Relaxed crystal structures

TbCl2F (C2/c), relaxed in r2SCAN:
{"group": "C2/c", "cell": {"a": 8.879, "b": 5.81, "c": 6.82, "beta": 109.64}, "sites": [["Tb", "4e", 0, 0.2314, 0.25], ["Cl", "8f", 0.1893, 0.4726, 0.6064], ["F", "4a", 0, 0, 0]]}

TbOF (R-3m), relaxed in r2SCAN:
{"group": "R-3m", "cell": {"a": 3.814, "c": 18.991}, "sites": [["Tb", "6c", 0, 0, 0.2415], ["O", "6c", 0, 0, 0.1215], ["F", "6c", 0, 0, 0.3697]]}

Tb2CF2 (P-3m1), relaxed in r2SCAN:
{"group": "P-3m1", "cell": {"a": 3.685, "c": 6.345}, "sites": [["Tb", "2d", "1/3", "2/3", 0.2148], ["C", "1a", 0, 0, 0], ["F", "2d", "1/3", "2/3", 0.6123]]}

TbThN2F (P3m1), relaxed in r2SCAN:
{"group": "P3m1", "cell": {"a": 4.004, "c": 5.645}, "sites": [["Th", "1b", "1/3", "2/3", 0.246], ["Tb", "1c", "2/3", "1/3", 0.7162], ["N", "1b", "1/3", "2/3", 0.6543], ["N", "1c", "2/3", "1/3", 0.3112], ["F", "1a", 0, 0, -0.0011]]}

TbThN2F (P3m1), relaxed in r2SCAN:
{"group": "P3m1", "cell": {"a": 3.803, "c": 6.116}, "sites": [["Th", "1b", "1/3", "2/3", 0.235], ["Tb", "1c", "2/3", "1/3", 0.7597], ["F", "1b", "1/3", "2/3", 0.6564], ["N", "1c", "2/3", "1/3", 0.376], ["N", "1a", 0, 0, -0.0235]]}

TbLuCF2 (P3m1), relaxed in r2SCAN:
{"group": "P3m1", "cell": {"a": 3.631, "c": 6.273}, "sites": [["Tb", "1b", "1/3", "2/3", 0.222], ["Lu", "1c", "2/3", "1/3", 0.7975], ["C", "1a", 0, 0, 0.0056], ["F", "1b", "1/3", "2/3", 0.6288], ["F", "1c", "2/3", "1/3", 0.404]]}

Tb2ThC2F2 (R-3m), relaxed in r2SCAN:
{"group": "R-3m", "cell": {"a": 3.738, "c": 28.305}, "sites": [["Th", "3a", 0, 0, 0], ["Tb", "6c", 0, 0, 0.2296], ["C", "6c", 0, 0, 0.3889], ["F", "6c", 0, 0, 0.1418]]}

TbLu3C2F2 (R3m), relaxed in r2SCAN:
{"group": "R3m", "cell": {"a": 3.572, "c": 36.558}, "sites": [["Tb", "3a", 0, 0, 0.8827], ["Lu", "3a", 0, 0, 0.7102], ["Lu", "3a", 0, 0, 0.1148], ["Lu", "3a", 0, 0, 0.2894], ["C", "3a", 0, 0, 0.412], ["C", "3a", 0, 0, 0.5872], ["F", "3a", 0, 0, 0.8108], ["F", "3a", 0, 0, 0.1843]]}

TbHfN2F (P3m1), relaxed in r2SCAN:
{"group": "P3m1", "cell": {"a": 3.495, "c": 6.128}, "sites": [["Hf", "1b", "1/3", "2/3", 0.188], ["Tb", "1c", "2/3", "1/3", 0.7371], ["F", "1b", "1/3", "2/3", 0.5691], ["N", "1c", "2/3", "1/3", 0.2877], ["N", "1a", 0, 0, -0.0714]]}

TbLuCF2 (P3m1), relaxed in PBEsol:
{"group": "P3m1", "cell": {"a": 3.594, "c": 6.278}, "sites": [["Tb", "1b", "1/3", "2/3", 0.222], ["Lu", "1c", "2/3", "1/3", 0.7995], ["C", "1a", 0, 0, 0.0051], ["F", "1b", "1/3", "2/3", 0.6302], ["F", "1c", "2/3", "1/3", 0.4018]]}
